Relaxed crystal structures

RbLiFe2O4 (I4/mmm), relaxed in r2SCAN+U:
{"group": "I4/mmm", "cell": {"a": 6.674, "c": 5.302}, "sites": [["Rb", "2a", 0, 0, 0], ["Li", "2b", 0, 0, 0.5], ["Fe", "4d", 0, 0.5, 0.25], ["O", "8j", 0.2023, 0.5, 0]]}

RbLiFe2O4 (Pna21), relaxed in r2SCAN+U:
{"group": "Pna2_1", "cell": {"a": 11.635, "b": 7.814, "c": 5.332}, "sites": [["Fe", "4a", 0.3792, 0.3296, 0.2506], ["Fe", "4a", 0.1589, 0.0564, 0.249], ["O", "4a", 0.0359, 0.2054, 0.1988], ["O", "4a", 0.2971, 0.1441, 0.115], ["O", "4a", 0.1786, 0.0273, 0.5957], ["O", "4a", 0.1452, 0.8385, 0.0997], ["Li", "4a", 0.2889, 0.152, 0.7656], ["Rb", "4a", 0.5674, 0.1567, 0.719]]}

RbLiFe2O4 (P1), relaxed in r2SCAN+U:
{"group": "P1", "cell": {"a": 5.34, "b": 5.349, "c": 9.874, "alpha": 101.47, "beta": 78.8, "gamma": 119.13}, "sites": [["Fe", "1a", 0, 0, 0.29], ["Fe", "1a", 0.358, 0.6312, 0.1605], ["Li", "1a", 0.6989, 0.2961, 0.166], ["O", "1a", 0.3409, 0.3131, 0.2252], ["O", "1a", 0.6669, -0.0319, 0.2366], ["O", "1a", 0.0151, 0.6495, 0.2423], ["O", "1a", 0.3844, 0.6043, 0.9721], ["Fe", "1a", 0.5231, 0.4524, 0.8099], ["Fe", "1a", 0.9042, 0.0862, 0.6859], ["Li", "1a", 0.2237, -0.2455, 0.8276], ["O", "1a", 0.226, 0.0953, 0.7423], ["O", "1a", 0.8643, 0.4159, 0.7665], ["O", "1a", 0.5706, 0.7352, 0.7048], ["O", "1a", 0.9726, 0.0804, 0.4875], ["Rb", "1a", 0.6104, 0.3635, 0.465], ["Rb", "1a", 0.2611, 0.7117, 0.5098]]}

RbLiFe2O4 (P21/c), relaxed in r2SCAN+U:
{"group": "P2_1/n", "cell": {"a": 7.805, "b": 11.656, "c": 5.333, "beta": 90.19}, "sites": [["Fe", "4e", 0.3313, 0.3795, 0.2969], ["Fe", "4e", 0.0588, 0.1586, 0.2947], ["O", "4e", 0.2087, 0.0359, 0.2472], ["O", "4e", 0.1464, 0.2966, 0.1613], ["O", "4e", 0.03, 0.1765, 0.6419], ["O", "4e", 0.8404, 0.146, 0.1456], ["Li", "4e", 0.1555, 0.2867, 0.8121], ["Rb", "4e", 0.1529, 0.5651, 0.7517]]}

RbLiFe2O4 (P21/c), relaxed in r2SCAN+U:
{"group": "P2_1/n", "cell": {"a": 8.94, "b": 10.314, "c": 5.4, "beta": 91.17}, "sites": [["Fe", "4e", 0.2816, 0.3674, 0.4683], ["Fe", "4e", 0.635, 0.2917, 0.4863], ["O", "4e", 0.2788, 0.5464, 0.4705], ["O", "4e", 0.4507, 0.2959, 0.3179], ["O", "4e", 0.2717, 0.301, 0.7918], ["O", "4e", 0.6158, 0.1999, 0.7863], ["Li", "4e", 0.4511, 0.2564, -0.0247], ["Rb", "4e", 0.183, 0.5526, 0.9749]]}

RbLiFe2O4 (P6322), relaxed in r2SCAN+U:
{"group": "P6_322", "cell": {"a": 5.338, "c": 10.273}, "sites": [["Rb", "2c", "1/3", "2/3", 0.25], ["Li", "2a", 0, 0, 0], ["Fe", "4f", "1/3", "2/3", 0.57], ["O", "2d", "1/3", "2/3", 0.75], ["O", "6g", 0.3512, 0, 0]]}

RbLiFe2O4 (P-62c), relaxed in r2SCAN+U:
{"group": "P-62c", "cell": {"a": 5.338, "c": 10.272}, "sites": [["Rb", "2c", "1/3", "2/3", 0.25], ["Li", "2a", 0, 0, 0], ["Fe", "4f", "1/3", "2/3", 0.57], ["O", "2d", "1/3", "2/3", 0.75], ["O", "6g", 0.3512, 0, 0]]}

RbLiFe2O4 (R3), relaxed in r2SCAN+U:
{"group": "R3", "cell": {"a": 5.333, "c": 15.126}, "sites": [["Rb", "3a", 0, 0, 0.168], ["Li", "3a", 0, 0, 0.9774], ["Fe", "3a", 0, 0, 0.3849], ["Fe", "3a", 0, 0, 0.6302], ["O", "3a", 0, 0, 0.507], ["O", "9b", 0.3392, -0.0057, 0.0033]]}

RbLiFe2O4 (P21), relaxed in r2SCAN+U:
{"group": "P2_1", "cell": {"a": 5.511, "b": 5.586, "c": 37.233, "beta": 89.75}, "sites": [["Fe", "2a", 0.0774, 0.675, 0.0213], ["Fe", "2a", 0.576, 0.832, 0.0637], ["Fe", "2a", 0.4175, 0.334, 0.1037], ["Fe", "2a", 0.9163, 0.1833, 0.1441], ["Fe", "2a", 0.0718, 0.6896, 0.1882], ["Fe", "2a", 0.5661, 0.7649, 0.2397], ["Fe", "2a", 0.4715, 0.2553, 0.2978], ["Fe", "2a", -0.0302, 0.2003, 0.3572], ["Fe", "2a", 0.0404, 0.6987, 0.4142], ["Fe", "2a", 0.5383, 0.7468, 0.4717], ["Li", "2a", 0.4299, 0.3224, 0.0204], ["Li", "2a", 0.9274, 0.1829, 0.0614], ["Li", "2a", 0.0666, 0.6865, 0.1049], ["Li", "2a", 0.5668, 0.8265, 0.1495], ["Li", "2a", 0.4077, 0.3481, 0.1835], ["Rb", "2a", -0.0431, 0.2504, 0.249], ["Rb", "2a", 0.0613, 0.7615, 0.2996], ["Rb", "2a", 0.5476, 0.6846, 0.3576], ["Rb", "2a", 0.4663, 0.18, 0.4125], ["Rb", "2a", -0.0366, 0.2669, 0.4727], ["O", "2a", 0.0503, 0.3384, 0.0183], ["O", "2a", 0.4191, 0.6992, 0.0237], ["O", "2a", 0.9172, 0.8075, 0.0612], ["O", "2a", 0.5505, 0.17, 0.0644], ["O", "2a", 0.4485, 0.6718, 0.1041], ["O", "2a", 0.0763, 0.3106, 0.1038], ["O", "2a", 0.5722, 0.2035, 0.1445], ["O", "2a", 0.9486, 0.8492, 0.148], ["O", "2a", 0.0581, 0.3562, 0.1808], ["O", "2a", 0.4133, 0.6928, 0.1952], ["O", "2a", 0.8978, 0.7701, 0.2289], ["O", "2a", 0.4546, 0.0538, 0.2581], ["O", "2a", 0.5484, 0.556, 0.279], ["O", "2a", 0.176, 0.3003, 0.3208], ["O", "2a", 0.6746, 0.1513, 0.3344], ["O", "2a", 0.0748, -0.0929, 0.3755], ["O", "2a", 0.9282, 0.4077, 0.396], ["O", "2a", 0.3434, 0.6405, 0.4343], ["O", "2a", 0.8426, 0.804, 0.4515], ["O", "2a", 0.4277, 0.0403, 0.4894]]}
